Relaxed surfaces of RbSr3Nb8O16 (P21/m)

Miller indices refer to the conventional cell with roughly a = 5.1 Å, b = 5.9 Å, c = 25.9 Å, beta = 90.1°. A slab's termination, or an adsorbate's site, needn't be the most stable one. Unless it was free, the lattice is the bulk crystal's, which may come from another functional.

A (124) slab (80 Nb, 160 O, 10 Rb and 30 Sr atoms), relaxed in r2SCAN:
280
Lattice="11.7905 0 0 -5.8961 27.7481 0 0 0 29.1737" pbc="T T F"
O -1.466 19.399 7.957
Nb 0.043 4.142 8.99
Nb 5.933 4.096 8.978
Nb 8.907 4.125 8.979
Nb 3.017 4.165 8.978
Rb 1.275 8.26 9.133
Nb 2.952 18.424 9.095
Nb 5.918 18.485 9.112
Nb -2.917 18.554 9.108
Nb -0.007 18.578 9.092
O 4.442 2.644 9.204
O 1.543 2.713 9.191
O 10.375 2.744 9.241
Sr -1.599 21.917 9.237
O 7.424 2.688 9.254
O 1.418 16.994 9.329
O -1.45 17.044 9.354
O 4.456 17.009 9.395
O 7.417 17.106 9.378
Sr 2.876 0.721 9.451
Sr -0.127 15.009 9.535
O -2.985 23.844 9.539
O 2.935 23.814 9.53
O 5.812 10.438 9.601
O -0.027 10.54 9.596
O 2.858 10.469 9.637
O -0.079 23.756 9.564
O 8.796 10.285 9.706
O 1.531 5.133 10.028
O 4.487 5.094 10.028
O 7.407 5.133 9.975
O 10.375 5.136 10.003
Rb 5.694 7.778 10.131
Sr 7.276 0.361 10.179
O 1.475 19.438 10.228
O 4.412 19.524 10.209
O 7.428 19.489 10.233
Sr 2.747 21.575 10.218
Sr 4.311 14.633 10.254
O 5.858 25.999 10.278
O -1.458 19.546 10.438
O -0.021 26.186 10.435
O 8.787 12.609 10.499
O -0.07 12.848 10.55
O 2.903 26.222 10.479
O -2.976 26.281 10.46
Nb 7.282 11.157 10.647
O 2.905 12.779 10.597
O 5.834 12.764 10.572
Nb -1.539 11.203 10.65
Nb 1.448 11.33 10.731
Nb 4.347 11.254 10.735
Nb 4.328 24.648 10.66
Nb -4.411 24.675 10.677
Nb 1.417 24.705 10.665
Nb -1.485 24.765 10.674
Nb 1.522 3.347 11.321
Nb 4.489 3.325 11.322
Nb 7.433 3.381 11.335
Nb 10.379 3.357 11.316
Nb -1.454 17.632 11.437
Nb 1.496 17.624 11.415
Nb 4.439 17.675 11.433
Nb 7.41 17.653 11.419
O 2.993 1.804 11.644
O 8.885 1.832 11.613
O 0.081 1.877 11.649
O 5.983 1.865 11.641
Rb 9.012 7.078 11.567
Sr 6.025 20.879 11.649
Sr 4.632 27.65 11.642
O 0.015 16.106 11.747
O 5.903 16.14 11.71
O -2.906 16.167 11.749
O 2.996 16.164 11.741
O 4.38 22.824 11.741
O -1.526 22.864 11.715
O 1.39 9.498 11.809
O 4.364 9.458 11.834
Sr 7.522 14.15 11.759
O -4.447 22.899 11.76
O 1.446 22.861 11.76
O -1.528 9.489 11.861
O 7.318 9.46 11.86
O 0.061 4.216 12.516
O 3.01 4.22 12.501
O 5.948 4.213 12.517
O 8.911 4.217 12.53
Rb 1.342 6.715 12.636
O -2.916 18.522 12.673
O 2.968 18.54 12.658
O 0.025 18.564 12.678
O 5.926 18.572 12.696
Sr -1.596 20.579 12.7
O -4.472 25.24 12.693
O -1.478 25.248 12.743
O 1.431 25.193 12.697
O 4.389 25.265 12.686
Sr -3.048 27.192 12.735
O 4.366 11.735 12.796
O -1.555 11.759 12.796
O 1.431 11.8 12.841
O 7.318 11.797 12.773
Sr -0.15 13.672 12.8
Nb -2.98 23.732 13.026
Nb -0.028 23.7 13.006
Nb 2.904 23.729 13.032
Nb 5.86 23.761 13.017
Nb 2.887 10.233 13.091
Nb -0.072 10.262 13.117
Nb 5.833 10.261 13.109
Nb 8.794 10.278 13.135
Nb 5.969 2.449 13.686
Nb 8.901 2.428 13.691
Nb 0.064 2.463 13.7
Nb 3.003 2.483 13.71
Nb -2.914 16.73 13.792
Nb 0.025 16.748 13.814
Nb 2.985 16.72 13.783
Nb 5.92 16.693 13.773
O 4.47 0.915 13.985
O 7.446 0.94 14.01
O 10.387 0.904 14.012
O 1.532 0.977 14.021
Rb 4.596 6.035 14.136
O 1.491 15.203 14.092
O 4.46 15.216 14.097
O 7.405 15.19 14.112
O -1.445 15.25 14.118
Sr 1.616 19.899 14.113
O -2.99 21.9 14.126
O -0.008 21.871 14.132
O 5.855 21.895 14.074
Sr 0.188 26.751 14.102
O -0.058 8.475 14.227
O 2.897 8.476 14.249
O 5.832 8.505 14.25
O 8.769 8.498 14.225
Sr 3.091 13.229 14.151
O 2.915 21.934 14.153
O 1.532 3.304 14.947
O 4.495 3.282 14.948
O 7.432 3.275 14.924
O 10.368 3.303 14.924
Rb 8.668 5.744 15.037
O -1.432 17.628 15.047
O 4.453 17.593 15.021
O 7.376 17.657 15.042
Sr 4.277 26.298 15.022
Sr 7.18 12.777 15.071
O 1.513 17.633 15.1
Sr 5.752 19.629 15.061
O -2.977 24.277 15.055
O -0.037 24.337 15.062
O 2.909 24.311 15.077
O 5.877 24.325 15.082
O -0.059 10.802 15.152
O 5.818 10.839 15.164
O 2.878 10.875 15.162
O 8.794 10.864 15.188
Nb -4.447 22.779 15.359
Nb -1.508 22.797 15.381
Nb 1.448 22.835 15.401
Nb 4.383 22.808 15.391
Nb -1.53 9.297 15.464
Nb 1.41 9.316 15.474
Nb 7.295 9.331 15.487
Nb 4.363 9.351 15.482
Nb 4.47 1.501 16.039
Nb 1.546 1.517 16.057
Nb 7.432 1.519 16.065
Nb 10.378 1.546 16.082
Nb -1.442 15.795 16.147
Nb 4.465 15.799 16.141
Nb 1.508 15.766 16.157
Nb 7.396 15.827 16.168
O -5.854 27.727 16.333
O 3.028 0.02 16.378
O 8.899 0.045 16.378
Sr -1.375 12.336 16.439
O -2.945 14.28 16.43
Sr -4.273 25.855 16.374
O 0.05 27.73 16.4
Rb 0.132 5.064 16.538
O 0.049 14.287 16.481
O 2.98 14.262 16.488
O 5.937 14.335 16.477
Sr -2.827 18.948 16.474
O -4.447 20.964 16.496
O -1.506 21.006 16.501
O 1.443 20.955 16.478
O 4.401 20.988 16.516
O 4.354 7.562 16.643
O -1.536 7.559 16.673
O 1.413 7.564 16.658
O 7.316 7.567 16.657
O 3.001 2.29 17.313
O 5.946 2.319 17.314
O 8.9 2.321 17.34
O 0.084 2.282 17.365
O 0.024 16.628 17.414
O 2.988 16.703 17.432
O 5.923 16.666 17.414
O -4.437 23.421 17.427
O -1.517 23.36 17.424
O 4.372 23.364 17.433
Sr -0.154 25.377 17.415
O 1.392 9.903 17.525
O 7.281 9.914 17.532
O -1.519 9.975 17.53
Sr 2.736 11.877 17.532
O -2.897 16.664 17.459
Sr 1.343 18.648 17.525
O 1.465 23.387 17.463
Rb 4.252 4.701 17.607
O 4.379 9.947 17.561
Nb -2.968 21.896 17.737
Nb 2.929 21.853 17.741
Nb 5.831 8.398 17.839
Nb -0.041 21.875 17.755
Nb 5.872 21.904 17.759
Nb -0.048 8.432 17.853
Nb 2.886 8.422 17.858
Nb 8.775 8.454 17.851
Nb 0.026 0.449 18.443
Nb 8.918 0.525 18.438
Nb 3.013 0.576 18.524
Nb 5.982 0.623 18.526
Nb -2.937 14.762 18.499
Nb 5.951 14.822 18.509
Nb -0.011 14.852 18.497
Nb 3.04 14.879 18.514
O -4.352 26.679 18.624
O 4.463 26.749 18.576
O 1.535 26.763 18.601
O -1.447 13.246 18.714
O 4.466 13.305 18.694
O 7.389 13.341 18.738
O -2.965 19.982 18.736
O -1.419 26.918 18.675
O 1.51 13.529 18.896
O -0.059 20.038 18.941
O 5.894 20.089 18.945
Sr 3.057 24.894 18.92
Rb 7.571 4.001 19.043
Sr 5.989 11.419 18.995
Sr 4.621 17.952 18.955
O 2.956 20.003 18.965
O -0.057 6.646 19.145
O 8.777 6.685 19.146
O 2.889 6.643 19.17
O 5.857 6.646 19.199
O 10.406 1.311 19.536
O 4.468 1.494 19.468
O 1.501 1.24 19.578
O 7.452 1.341 19.572
O -1.438 15.683 19.635
O 4.433 15.714 19.643
O 7.447 15.772 19.609
Sr -4.296 24.518 19.639
Sr -1.403 11.058 19.723
O -0.049 22.421 19.795
O -2.972 22.483 19.82
O 2.912 22.518 19.779
O 5.95 22.534 19.845
O 2.89 9.035 19.933
O 5.84 9.091 19.919
Sr -2.823 17.611 19.937
Rb 0.199 3.519 20.04
O -0.069 9.066 19.983
O 8.822 9.135 19.97
Nb -4.415 20.949 20.082
Nb -1.506 20.974 20.066
Nb 1.45 21.042 20.062
Nb 4.416 21.103 20.078
Nb -1.544 7.615 20.195
Nb 1.431 7.637 20.184
Nb 4.358 7.654 20.194
Nb 7.331 7.683 20.196
O -2.956 20.129 21.216

A (12-2) slab (80 Nb, 160 O, 10 Rb and 30 Sr atoms), relaxed in r2SCAN with the first 112 atoms held:
280
Lattice="11.7905 0 0 2.9471 26.3015 0 0 0 29.1263" pbc="T T F"
Nb 11.737 17.724 12.249
Nb 2.884 17.757 12.24
Nb 5.856 17.78 12.23
Nb 1.42 4.233 12.317
Nb 4.38 4.197 12.316
Nb 7.315 4.233 12.317
Nb 10.275 4.266 12.303
Nb 8.786 17.759 12.252
O 3.002 25.491 12.384
O 5.949 25.517 12.409
O 8.894 25.452 12.393
O 11.818 25.508 12.365
O 1.524 11.87 12.479
O 4.466 11.887 12.455
O 7.421 11.901 12.472
O 10.381 11.893 12.49
Sr 4.279 20.94 12.532
Sr 8.704 7.442 12.599
Sr 10.457 1.096 12.823
Rb 6.059 14.26 12.807
O 5.923 22.922 12.877
O 8.896 22.945 12.888
O 11.844 22.931 12.921
O 2.999 22.983 12.881
O 1.532 9.423 12.958
O 4.478 9.398 12.994
O 10.348 9.39 12.951
O 7.43 9.458 12.95
O 11.734 19.381 13.628
O 1.422 5.796 13.741
O 4.367 5.848 13.701
O 7.316 5.835 13.734
O 10.289 5.857 13.745
O 8.782 19.321 13.672
O 2.889 19.356 13.664
O 5.864 19.389 13.671
Sr 2.808 1.382 13.799
Rb 10.153 14.519 13.816
Sr 7.507 21.337 14.023
Sr 11.933 7.839 14.09
O 2.897 16.909 14.143
O 5.83 16.886 14.132
O 1.42 3.288 14.239
O 7.318 3.327 14.229
O 10.263 3.262 14.213
O 8.791 16.879 14.15
O 11.746 16.893 14.167
O 4.394 3.271 14.257
Nb 3.001 24.547 14.305
Nb 5.936 24.513 14.319
Nb 8.897 24.547 14.305
Nb 11.831 24.582 14.306
Nb 1.537 11.022 14.382
Nb 7.425 11.02 14.371
Nb 10.356 10.999 14.393
Nb 4.474 11.056 14.373
Nb 10.254 18.253 14.744
Nb 13.225 18.276 14.734
Nb 2.894 4.728 14.821
Nb 8.789 4.728 14.821
Nb 11.749 4.693 14.82
Nb 5.854 4.762 14.807
Nb 7.316 18.219 14.753
Nb 4.365 18.255 14.756
O 4.472 25.948 14.897
O 7.397 26.004 14.869
O 10.371 25.986 14.888
O 13.318 26.013 14.913
O 2.999 12.396 14.976
O 5.96 12.389 14.994
O 8.893 12.365 14.983
O 11.835 12.382 14.959
Sr 11.648 21.436 15.037
Sr 4.283 7.937 15.103
Sr 6.035 1.591 15.328
Rb 13.428 14.756 15.311
O 4.474 23.44 15.392
O 7.423 23.427 15.425
O 13.292 23.418 15.381
O 10.368 23.479 15.385
O 5.926 9.885 15.455
O 8.901 9.918 15.463
O 11.847 9.894 15.498
O 3.008 9.954 15.454
O 7.312 19.876 16.132
O 2.894 6.33 16.238
O 8.791 6.292 16.245
O 11.737 6.344 16.206
O 5.867 6.353 16.25
O 4.361 19.817 16.176
O 10.258 19.852 16.168
O 13.233 19.885 16.175
Sr 10.177 1.878 16.303
Rb 5.731 15.015 16.32
Sr 3.086 21.833 16.527
Sr 7.511 8.335 16.594
O 10.266 17.405 16.647
O 13.199 17.381 16.637
O 2.896 3.823 16.733
O 5.841 3.758 16.717
O 8.789 3.784 16.743
O 4.37 17.374 16.654
O 7.324 17.388 16.671
O 11.763 3.767 16.761
Nb 4.475 25.042 16.81
Nb 10.37 25.042 16.809
Nb 13.305 25.009 16.824
Nb 7.41 25.077 16.81
Nb 3.004 11.516 16.875
Nb 5.935 11.494 16.897
Nb 8.906 11.518 16.886
Nb 11.844 11.551 16.877
O 8.879 9.389 8.14
Rb 7.073 13.668 8.611
Sr 11.577 0.591 8.789
O 2.937 18.41 8.816
O 8.78 18.364 8.773
O 1.389 4.812 8.853
O 10.256 4.922 8.92
O 7.37 4.965 8.932
Sr 8.791 6.807 8.873
O 11.728 16.7 8.919
O 5.831 18.449 8.873
Sr 4.38 20.283 8.895
O 4.341 4.954 8.982
O 1.4 2.289 9.34
O 10.277 2.396 9.309
O 4.367 2.475 9.342
O 7.306 2.497 9.289
O 8.762 15.82 9.266
O 2.918 15.885 9.25
O 5.848 15.892 9.285
Nb 7.447 10.019 9.436
Nb 10.336 10.021 9.421
Nb 3.007 23.559 9.387
Nb 5.929 23.574 9.378
Nb 8.875 23.649 9.39
Nb 11.854 23.624 9.393
Nb 1.518 10.134 9.451
Nb 4.497 10.092 9.451
Nb 9.98 17.177 9.648
Nb 13.48 17.212 9.649
O 4.437 25.066 9.729
Nb 2.917 3.814 9.763
Nb 8.79 3.763 9.788
Nb 11.728 3.764 9.805
Nb 5.832 3.859 9.752
Nb 4.459 17.227 9.783
Nb 7.211 17.256 9.775
O 5.978 11.419 9.912
O 11.813 11.421 9.922
O 8.897 11.46 9.905
O 7.421 25.013 9.871
O 10.379 24.986 9.918
O 13.322 25.019 9.867
Sr 1.317 6.833 9.98
O 3.019 11.427 9.957
Sr 8.628 20.389 9.973
Sr 3.106 0.689 10.264
O 2.974 8.857 10.276
O 11.82 8.93 10.335
Rb 10.635 13.796 10.314
O 10.344 22.387 10.289
O 13.329 22.442 10.33
O 7.405 22.475 10.34
O 5.986 8.917 10.369
O 4.472 22.388 10.423
O 8.892 8.851 10.561
Sr 7.209 0.905 11.017
O 10.336 18.844 11.052
O 13.131 18.778 11.083
O 4.358 18.895 11.148
O 8.79 5.353 11.235
Rb 2.896 13.977 11.193
O 7.321 18.867 11.195
O 5.852 5.304 11.289
O 11.76 5.334 11.255
O 2.889 5.361 11.268
Sr 4.563 7.285 11.484
O 10.316 16.379 11.538
O 13.144 16.366 11.524
Sr 11.94 20.838 11.498
O 2.893 2.795 11.707
O 5.859 2.839 11.691
O 8.802 2.803 11.725
O 11.73 2.856 11.72
O 4.388 16.399 11.674
O 7.307 16.409 11.657
Nb 10.355 24.021 11.831
Nb 4.463 24.091 11.8
Nb 7.417 24.064 11.82
Nb 13.324 24.068 11.816
Nb 2.993 10.505 11.906
Nb 5.964 10.532 11.894
Nb 11.837 10.519 11.887
Nb 8.895 10.567 11.894
Nb 2.895 18.708 17.233
Nb 5.826 18.743 17.233
Nb 8.798 18.77 17.22
Nb 11.744 18.756 17.24
Nb 4.373 5.211 17.307
Nb 7.327 5.184 17.327
Nb 10.257 5.207 17.311
Nb 1.435 5.254 17.295
O 2.984 0.134 17.436
O 8.904 0.118 17.406
O 0.041 0.17 17.401
O 5.95 0.179 17.419
O 4.483 12.866 17.469
O 7.402 12.876 17.453
Sr 11.641 8.437 17.629
O 1.474 12.896 17.588
O 10.436 12.909 17.603
Sr 7.228 21.99 17.642
O 5.938 23.971 17.838
O 4.469 10.408 17.932
Rb 8.894 15.298 17.933
O 3.001 23.922 17.892
O 8.901 23.914 17.858
O 11.82 23.941 17.871
O 7.432 10.38 17.979
O 10.449 10.497 18.044
Sr 1.634 2.068 18.109
O 1.454 10.431 18.074
O 2.898 20.424 18.565
O 7.319 6.887 18.703
O 4.385 6.8 18.786
O 10.251 6.833 18.797
O 1.446 6.888 18.838
Rb 12.946 15.479 18.812
O 11.761 20.345 18.791
O 5.804 20.357 18.757
O 8.816 20.418 18.85
Sr 5.738 2.284 18.863
Sr 10.473 22.442 19.146
O 1.411 4.289 19.208
Sr 3.162 8.886 19.153
O 2.893 17.815 19.221
O 8.771 17.848 19.17
O 5.812 17.856 19.214
O 11.768 17.854 19.204
O 4.37 4.262 19.256
O 10.259 4.256 19.259
Nb 7.331 12.048 19.344
Nb 3.001 25.512 19.339
Nb 11.852 25.51 19.322
O 7.354 4.209 19.397
Nb 4.58 12.019 19.351
Nb 5.959 25.415 19.374
Nb 8.873 25.461 19.364
Nb 1.81 12.098 19.479
Nb 10.101 12.063 19.477
Nb 2.915 5.626 19.736
Nb 5.861 5.7 19.749
Nb 8.783 5.716 19.74
Nb 11.727 5.651 19.734
Nb 10.272 19.141 19.676
Nb 7.294 19.183 19.675
Nb 4.343 19.256 19.69
Nb 13.245 19.254 19.705
O 1.537 0.476 19.838
O 4.476 0.498 19.784
O 10.357 0.577 19.817
O 7.444 0.684 19.786
O 5.942 13.383 19.841
O 8.872 13.389 19.876
O 3.028 13.455 19.861
O 7.45 24.321 20.145
Sr 7.41 8.992 20.231
O 11.853 12.575 20.207
O 4.42 24.31 20.194
O 13.325 24.353 20.206
Sr 9.056 2.383 20.338
O 5.959 10.826 20.253
O 8.854 10.865 20.311
Sr 2.999 22.467 20.254
O 10.402 24.463 20.274
O 3.011 10.911 20.354
Rb 4.717 15.607 20.515
O 2.911 19.886 20.987

A (122) slab (80 Nb, 160 O, 10 Rb and 30 Sr atoms), relaxed in r2SCAN with the first 112 atoms held:
280
Lattice="11.7905 0 0 -2.9484 26.3014 0 0 0 30.0092" pbc="T T F"
O 1.42 0.303 12.886
O 4.394 0.28 12.897
O 7.318 0.342 12.893
O 10.263 0.289 12.853
Sr 8.704 4.768 12.952
O -0.051 13.925 12.977
O 2.882 13.907 12.958
O 5.843 13.894 12.972
O 8.798 13.9 12.993
Sr 1.331 18.266 13.023
Rb 10.48 11.489 13.237
Sr 3.087 24.621 13.247
O 1.422 2.811 13.381
O 7.316 2.85 13.39
O 4.367 2.875 13.365
O 10.289 2.866 13.409
Nb 0.056 7.897 13.449
O 8.786 16.406 13.442
Nb 2.987 7.869 13.461
Nb 5.958 7.895 13.46
Nb 8.896 7.929 13.465
O 5.834 16.334 13.46
O -0.059 16.37 13.466
O 2.916 16.398 13.485
Nb -1.42 21.42 13.532
Nb 4.475 21.42 13.532
Nb 7.41 21.384 13.532
Nb 1.515 21.453 13.546
Nb -0.041 1.38 13.959
Nb 2.894 1.413 13.973
Nb 5.854 1.449 13.973
Nb 8.789 1.413 13.973
O 10.348 6.435 14.02
O 1.532 6.463 14.039
O 7.43 6.498 14.045
Nb 4.368 14.904 14.04
Nb 7.306 14.938 14.045
Nb -1.514 14.964 14.044
O 4.478 6.427 14.063
Nb 1.417 14.936 14.056
O 0.051 20.022 14.124
O 2.975 19.967 14.096
O 5.948 19.983 14.115
O 8.896 19.958 14.14
Rb 2.784 11.344 14.268
Sr 7.229 24.514 14.258
Sr 0.142 4.567 14.482
O 1.524 8.908 14.528
O 4.466 8.933 14.512
O 7.421 8.939 14.533
O 10.381 8.926 14.547
Sr 4.56 18.065 14.553
O 0.054 22.53 14.618
O 5.946 22.491 14.612
O 8.87 22.553 14.608
O 3.001 22.544 14.652
O -0.052 26.148 15.397
O 2.893 26.095 15.357
O 5.84 26.109 15.391
O 8.814 26.086 15.401
Sr 4.283 4.272 15.456
O 1.422 13.399 15.476
O 4.377 13.405 15.497
O 7.318 13.429 15.482
O 10.252 13.412 15.463
Sr 8.7 17.77 15.527
Rb 6.059 10.993 15.741
Sr -1.335 24.125 15.751
O 8.791 2.316 15.886
O -0.054 2.379 15.869
O 2.894 2.354 15.894
O 5.867 2.371 15.913
O 4.365 15.911 15.946
Nb 1.537 7.4 15.964
Nb 4.474 7.434 15.969
Nb 7.425 7.402 15.953
Nb 10.356 7.374 15.965
O 1.413 15.839 15.964
O -1.505 15.902 15.989
O 7.31 15.875 15.97
Nb 0.054 20.925 16.036
Nb 2.989 20.889 16.036
Nb 5.949 20.925 16.036
Nb 8.884 20.957 16.05
Nb 4.368 0.917 16.478
Nb 7.328 0.885 16.464
Nb 10.263 0.917 16.477
Nb 1.433 0.953 16.477
O 5.926 5.94 16.524
O 3.008 6.003 16.549
O 8.901 5.967 16.543
Nb -0.053 14.408 16.544
Nb 2.884 14.442 16.549
Nb 5.856 14.468 16.548
O 0.056 5.931 16.567
Nb 8.786 14.44 16.56
O -1.446 19.471 16.601
O 1.527 19.488 16.619
O 4.475 19.463 16.644
O 7.42 19.526 16.628
Rb 10.153 10.849 16.772
Sr 2.807 24.018 16.762
Sr 7.511 4.072 16.986
O 0.044 8.437 17.016
O 2.999 8.444 17.037
O 8.893 8.413 17.032
O 5.96 8.43 17.051
Sr 0.138 17.57 17.057
O 1.525 21.995 17.117
O 7.423 22.034 17.123
O 4.449 22.057 17.112
O -1.42 22.049 17.156
O -0.103 14.911 7.992
Sr -1.685 19.085 8.02
O 5.835 14.758 8.111
O 8.817 14.93 8.082
Rb 10.143 12.642 8.193
O 2.863 14.659 8.228
O 2.847 17.083 8.529
O 5.82 17.168 8.53
O -0.068 17.4 8.584
Nb 4.494 22.337 8.609
Nb -1.399 22.399 8.625
Nb 1.525 22.381 8.619
Nb 7.421 22.352 8.61
O 8.779 17.359 8.658
Nb 4.422 15.739 8.885
Nb 1.337 15.754 8.903
Nb 7.351 15.869 8.98
O 0.039 20.902 8.976
Nb -1.544 15.954 9.065
O 3.013 20.958 9.073
O 5.97 20.987 9.138
O 8.917 20.959 9.082
Sr 4.213 25.644 9.356
Rb 2.971 12.289 9.54
Sr 1.697 18.913 9.482
O 5.929 23.595 9.495
O 0.077 23.451 9.622
O 3.02 23.504 9.57
O 8.906 23.503 9.563
Sr 5.735 18.744 10.248
O 5.839 0.743 10.544
O 8.783 0.725 10.497
O -0.055 0.884 10.527
O 2.879 0.893 10.501
Sr 1.272 5.084 10.462
O -1.519 14.385 10.452
O 1.47 14.432 10.467
O 4.33 14.418 10.481
O 7.292 14.415 10.468
Sr 7.558 25.198 10.719
O 4.338 16.812 10.897
O 1.456 16.86 10.94
O 5.836 3.231 11
O 8.773 3.261 11.037
O 2.886 3.404 11.036
Nb 7.423 8.338 11.031
Nb 4.473 8.406 11.028
Nb 10.356 8.357 11.027
Nb 1.545 8.451 11.034
O -1.524 16.819 10.981
O 7.292 16.868 10.959
Nb 0.05 21.837 11.04
Nb 3.011 21.902 11.027
Nb 8.906 21.903 11.027
O -0.051 3.353 11.07
Nb 5.944 21.953 11.06
O 2.97 6.949 11.348
Nb 4.37 1.882 11.449
O 0.086 7.002 11.418
Nb 1.413 1.929 11.485
Nb 7.314 1.906 11.481
Nb 10.26 1.964 11.469
O 5.939 6.98 11.46
O 8.904 6.98 11.531
Nb -0.049 15.429 11.535
Nb 8.778 15.402 11.535
Sr -0.129 25.084 11.519
Nb 2.91 15.442 11.605
Nb 5.828 15.437 11.569
O 1.539 20.444 11.628
O -1.426 20.47 11.62
O 4.494 20.523 11.605
O 7.394 20.48 11.584
Rb 7.168 11.977 11.654
Sr 4.599 4.995 11.937
O 8.893 9.488 11.909
O 0.044 9.471 11.956
O 3.013 9.47 12.009
O 5.951 9.459 11.95
Sr 8.925 18.543 12.009
O -1.401 22.967 12.078
O 1.507 23.02 12.08
O 4.476 23.015 12.106
O 7.431 23.033 12.132
O -1.537 25.606 17.878
O 1.418 25.624 17.903
O 4.387 25.619 17.929
O 7.295 25.672 17.932
Sr -0.083 3.795 18.001
O 5.83 12.867 18
O -0.05 12.849 18.1
O 2.891 12.878 18.059
O 8.799 12.867 18.053
Sr 4.244 17.342 18.072
O 4.349 1.814 18.404
O 1.448 1.857 18.425
O 7.303 1.893 18.382
O 10.268 1.868 18.389
Nb 3.015 6.9 18.44
Nb 5.932 6.896 18.404
Rb 1.675 10.36 18.356
Nb 0.065 6.936 18.474
Nb 8.891 6.909 18.475
O -0.061 15.358 18.479
O 2.903 15.357 18.549
Nb -1.417 20.374 18.54
Nb 1.528 20.432 18.528
Nb 7.429 20.409 18.524
Sr 6.023 23.554 18.49
O 8.757 15.336 18.591
Nb 4.472 20.456 18.56
O 5.872 15.388 18.661
Nb 2.898 0.385 18.949
O 8.893 18.984 18.94
Nb 5.832 0.436 18.982
Nb 11.727 0.435 18.982
Nb 8.792 0.501 18.969
O 10.367 5.518 19.028
Nb 4.37 13.931 18.982
Nb 7.298 13.886 18.975
Nb -1.514 13.981 18.983
Nb 1.419 13.999 18.978
O 5.956 18.933 18.973
O 0.069 19.076 18.972
O 3.007 19.107 19.01
O 1.551 5.469 19.051
O 4.504 5.526 19.112
O 7.386 5.478 19.069
Sr -1.664 23.441 19.291
O 1.551 7.923 19.541
O 4.512 7.919 19.529
O 7.372 7.905 19.542
Sr 7.571 17.254 19.547
O 5.964 21.445 19.508
O 8.897 21.453 19.483
O 0.059 21.613 19.512
O 3.004 21.595 19.465
O 10.361 7.952 19.557
Sr 3.108 3.594 19.761
O 2.874 25.135 20.44
O 8.779 25.136 20.446
O 5.817 25.188 20.387
Sr 7.145 3.424 20.527
Rb 5.871 10.048 20.469
O -0.035 25.044 20.514
Sr 1.681 22.995 20.653
O -0.074 1.379 20.927
O 2.872 1.35 20.871
O 5.83 1.38 20.936
Nb 10.386 6.384 20.944
O 8.804 1.436 21.033
Nb 1.492 6.468 21.029
Nb 4.42 6.598 21.125
Nb 7.505 6.583 21.107
Nb 4.349 0.001 21.4
O 8.911 4.938 21.425
O 0.064 4.979 21.352
Nb 7.293 26.24 21.384
Nb -1.527 26.287 21.399
Nb 4.369 26.257 21.39
O 3.022 5.17 21.479
O 5.996 5.254 21.48
O 5.979 7.679 21.781
Rb 10.49 9.696 21.816
O 0.026 7.408 21.927
O 3.008 7.58 21.898
Sr 10.528 3.252 21.989
O 8.945 7.426 22.018
